Relaxed structures from a DFT study of interstitial Cl in amorphous InGaZnO4 (cooled at 270 K/ps)

They can include metastable forms and reference structures, such as a clean host or a free molecule. Learned potentials proposed many of the starting structures, and made any amorphous part.

A periodic cell (ClGa24In24O96Zn24, charge -1), relaxed in r2SCAN:
169
Lattice="13.0541 0 0 0 13.0541 0 0 0 13.0541" pbc="T T T"
O 9.596 2.24 0.21
O 11.174 4.357 0.323
O 4.354 11.895 0.276
O 9.665 11.877 0.429
In 4.65 6.985 0.509
O 9.73 8.249 0.772
O 7.154 10.23 0.755
O 0.046 2.603 0.93
Zn 4.033 3.465 1.046
Zn 6.765 4.781 1.085
O 2.11 10.27 1.234
In 2.543 12.693 1.178
Zn 9.402 0.54 1.297
Ga 11.244 2.7 1.281
O 4.63 9.287 1.29
Ga 0.286 10.037 1.326
In 9.094 10.146 1.438
O 12.466 11.649 1.415
O 8.761 4.929 1.504
Zn 12.351 6.869 1.537
O 3.4 1.685 1.57
Zn 6.853 1.875 1.764
O 6.211 6.462 1.764
O 0.487 5.225 1.927
Zn 9.415 6.72 2.041
In 5.577 11.175 1.955
O 11.144 0.933 2.115
O 3.049 7.166 2.108
O 5.819 3.453 2.151
O 12.958 8.552 2.293
Ga 3.069 9.018 2.278
In 1.583 2.528 2.441
O 6.119 0.265 2.52
O 1.195 0.477 2.592
O 2.978 4.207 2.651
O 8.553 1.758 2.804
Ga 2.065 5.798 2.765
Ga 12.538 12.907 2.781
O 3.771 12.146 2.865
Zn 8.961 3.788 3.034
O 10.974 3.357 3.069
O 11.177 6.538 3.07
Zn 4.381 0.968 3.2
O 10.052 9.831 3.225
Ga 6.63 6.643 3.51
O 6.855 10.992 3.624
Zn 4.726 3.978 3.706
O 8.427 6.732 3.723
In 12.421 4.723 3.801
In 11.662 8.51 3.92
O 6.045 8.293 4.038
O 3.225 9.392 4.036
Cl 0.521 10.96 4.013
In 10.273 1.447 4.136
In 7.173 0.008 4.31
O 1.099 5.978 4.321
Zn 2.923 11.463 4.309
O 9.181 12.551 4.303
O 0.81 2.994 4.432
O 5.241 5.728 4.428
O 11.984 0.214 4.535
O 4.131 2.307 4.578
Ga 9.515 10.767 4.72
O 8.79 4.164 4.915
Ga 6.626 9.767 4.954
In 4.401 7.793 5.175
In 9.688 6.088 5.301
O 7.004 1.903 5.453
O 0.204 8.475 5.482
O 5.318 12.777 5.484
Zn 12.882 1.619 5.558
O 11.589 5.211 5.627
O 10.603 8.025 5.646
Zn 1.876 9.528 5.589
O 8.222 9.974 5.807
O 10.98 10.689 5.808
In 2.55 2.888 5.94
Ga 1.2 6.909 5.867
O 11.037 2.164 6.007
Ga 7.802 3.387 6.233
O 5.215 9.694 6.152
O 2.557 11.302 6.16
Ga 5.45 1.374 6.328
O 3.063 4.883 6.301
O 2.701 7.88 6.261
Zn 10.928 12.507 6.345
Zn 4.916 5.079 6.367
Zn 11.893 9.251 6.672
Zn 4.519 11.498 6.705
O 1.352 1.21 6.771
Zn 9.164 8.645 6.88
O 6.553 4.453 7.017
O 8.742 6.777 7.017
O 9.317 0.328 7.059
O 5.261 6.978 7.086
Zn 1.137 12.302 7.093
O 4.167 2.283 7.263
In 12.386 4.555 7.36
O 0.731 6.241 7.495
O 12.314 12.596 7.644
Ga 10.247 1.867 7.715
O 8.836 3.142 7.815
O 1.201 3.578 7.839
O 6.213 0.713 8.013
In 7.046 6.343 7.99
Zn 2.38 5.202 8.095
In 4.951 8.822 8.139
Zn 7.934 12.922 8.244
O 11.577 3.003 8.51
O 12.551 9.15 8.476
O 4.638 10.898 8.526
Ga 1.237 1.901 8.577
O 9.635 9.581 8.602
O 1.617 11.692 8.833
O 6.896 8.41 8.863
Zn 12.854 7.18 8.975
O 11.701 5.672 9.094
O 3.203 8.409 9.087
In 4.773 1.625 9.178
O 10.314 0.825 9.432
In 1.698 9.754 9.417
Ga 11.921 12.924 9.406
Ga 8.387 3.698 9.513
Ga 8.05 9.674 9.527
O 7.428 11.432 9.459
Ga 11.173 9.739 9.586
O 2.735 1.631 9.672
O 7.394 5.214 9.692
O 3.005 5.47 9.849
O 0.312 0.946 9.882
Ga 5.621 11.44 9.94
Ga 11.527 4.122 10.023
O 7.877 2.111 10.403
O 0.898 7.979 10.41
O 11.559 11.352 10.393
In 2.413 12.691 10.485
Zn 2.853 7.232 10.579
O 4.734 12.956 10.574
O 5.139 2.982 10.703
O 9.865 3.768 10.765
O 11.112 8.405 10.914
O 12.863 3.623 11.116
O 2.364 10.709 11.161
In 9.882 1.625 11.289
In 3.499 4.13 11.277
O 8.425 9.194 11.319
O 5.54 10.181 11.312
Zn 7.276 6.085 11.416
Ga 6.69 2.753 11.668
Ga 12.783 8.222 11.795
O 9.197 6.212 11.906
O 11.668 0.694 12.002
In 0.489 1.796 11.968
Ga 9.673 7.937 12
O 6.273 7.486 12.205
O 3.28 7.887 12.291
Ga 6.797 9.235 12.288
O 1.744 0.213 12.388
Zn 5.234 0.209 12.437
O 7.475 4.253 12.371
In 3.682 9.95 12.481
In 11.582 11.75 12.543
O 2.047 3.492 12.559
O 12.651 9.818 12.669
Ga 9.43 4.533 12.769
O 12.773 6.698 12.752
O 6.476 1.474 12.937
In 0.22 4.635 12.92
O 4.564 4.917 12.924

A periodic cell (ClGa24In24O96Zn24, charge -1), relaxed in HSE06:
169
Lattice="13.0541 0 0 0 13.0541 0 0 0 13.0541" pbc="T T T"
O 9.622 2.25 0.201
O 11.169 4.37 0.34
O 4.362 11.903 0.288
O 9.68 11.861 0.43
In 4.647 6.986 0.494
O 9.721 8.252 0.776
O 7.158 10.237 0.77
O 0.061 2.613 0.938
Zn 4.031 3.477 1.032
Zn 6.767 4.789 1.094
O 2.106 10.263 1.236
In 2.56 12.721 1.163
Zn 9.425 0.547 1.27
Ga 11.259 2.715 1.287
O 4.63 9.304 1.29
Ga 0.285 10.043 1.314
In 9.097 10.144 1.431
O 12.474 11.657 1.393
O 3.387 1.695 1.536
O 8.754 4.928 1.512
Zn 12.341 6.877 1.527
Zn 6.844 1.879 1.779
O 6.176 6.457 1.773
O 0.454 5.244 1.918
In 5.567 11.181 1.963
O 11.154 0.94 2.103
O 5.805 3.459 2.14
Zn 9.402 6.721 2.057
O 3.021 7.174 2.068
O 12.912 8.572 2.279
Ga 3.071 9.014 2.265
O 6.112 0.276 2.547
In 1.599 2.524 2.462
O 1.207 0.473 2.577
O 2.945 4.234 2.585
Ga 2.036 5.814 2.731
O 8.566 1.758 2.792
Ga 12.549 12.915 2.755
O 3.766 12.159 2.863
Zn 8.98 3.781 3.042
O 10.981 3.352 3.074
O 11.165 6.544 3.073
Zn 4.367 0.981 3.186
O 10.035 9.841 3.223
Ga 6.612 6.65 3.509
O 6.826 10.996 3.626
Zn 4.672 4.006 3.672
O 8.406 6.729 3.733
In 12.42 4.718 3.802
In 11.634 8.507 3.906
O 6.032 8.294 4.043
O 3.214 9.388 4.021
Cl 0.493 10.95 3.996
In 10.276 1.42 4.114
Zn 2.833 11.443 4.245
O 1.1 5.967 4.308
O 9.165 12.555 4.319
In 7.166 13.051 4.315
O 0.796 3.003 4.413
O 5.222 5.738 4.427
O 11.996 0.213 4.507
O 4.005 2.349 4.476
Ga 9.509 10.772 4.723
O 8.786 4.184 4.919
Ga 6.616 9.768 4.949
In 4.408 7.797 5.188
In 9.683 6.095 5.302
Zn 12.88 1.635 5.526
O 7.032 1.889 5.49
O 0.194 8.477 5.46
O 11.58 5.199 5.623
O 10.598 8.026 5.636
Zn 1.881 9.508 5.576
O 5.406 12.748 5.565
Ga 1.176 6.91 5.842
O 8.214 9.962 5.787
O 10.965 10.697 5.812
O 11.016 2.122 5.987
In 2.597 2.827 5.956
O 2.537 11.299 6.128
Ga 7.812 3.401 6.234
O 2.693 7.849 6.225
O 5.211 9.668 6.152
O 3.091 4.799 6.342
Zn 4.929 5.091 6.359
Zn 10.947 12.515 6.352
Ga 5.603 1.275 6.482
Zn 11.892 9.255 6.656
Zn 4.476 11.454 6.682
O 1.345 1.224 6.77
Zn 9.158 8.648 6.877
O 6.564 4.461 7.017
O 8.735 6.779 7.01
O 9.337 0.307 7.101
O 5.272 6.983 7.093
Zn 1.149 12.31 7.108
O 4.219 2.172 7.251
In 12.387 4.566 7.356
O 0.73 6.239 7.471
Ga 10.239 1.87 7.704
O 12.325 12.594 7.662
O 8.829 3.139 7.82
O 1.17 3.576 7.87
In 7.053 6.338 7.986
Zn 2.362 5.183 8.095
In 4.974 8.82 8.147
O 6.297 0.728 8.157
Zn 8.02 12.907 8.356
O 11.555 3.02 8.486
O 12.534 9.149 8.467
O 4.689 10.889 8.517
Ga 1.221 1.898 8.58
O 9.626 9.568 8.614
O 1.658 11.684 8.835
O 6.9 8.398 8.876
Zn 12.867 7.193 8.954
O 11.727 5.672 9.09
O 3.213 8.434 9.069
In 4.762 1.62 9.214
O 10.311 0.837 9.45
In 1.722 9.766 9.444
Ga 11.912 12.929 9.415
Ga 8.387 3.699 9.517
Ga 8.052 9.653 9.55
O 7.447 11.412 9.515
Ga 11.169 9.734 9.585
O 2.728 1.607 9.65
O 7.396 5.216 9.686
O 3.017 5.479 9.843
O 0.305 0.947 9.885
Ga 5.632 11.438 9.947
Ga 11.523 4.125 10.007
O 7.894 2.128 10.429
O 0.9 8.004 10.401
O 11.548 11.35 10.388
In 2.408 12.697 10.49
Zn 2.867 7.248 10.558
O 4.728 12.943 10.579
O 5.127 2.971 10.732
O 9.867 3.784 10.755
O 11.109 8.411 10.922
O 12.803 3.599 11.143
O 2.383 10.724 11.172
In 9.911 1.658 11.289
In 3.501 4.153 11.272
O 8.42 9.18 11.335
O 5.546 10.191 11.33
Zn 7.284 6.087 11.415
Ga 6.696 2.754 11.681
Ga 12.784 8.224 11.788
O 9.2 6.214 11.917
O 11.672 0.683 11.997
In 0.483 1.799 11.977
Ga 9.675 7.935 12.009
O 6.285 7.489 12.224
O 3.312 7.908 12.268
Ga 6.796 9.238 12.307
O 1.751 0.231 12.38
Zn 5.249 0.205 12.431
O 7.475 4.257 12.378
O 2.019 3.517 12.5
In 3.693 9.962 12.488
In 11.58 11.746 12.533
O 12.783 6.701 12.739
O 12.657 9.822 12.657
Ga 9.429 4.541 12.783
O 6.489 1.47 12.941
In 0.207 4.635 12.915
O 4.548 4.933 12.907
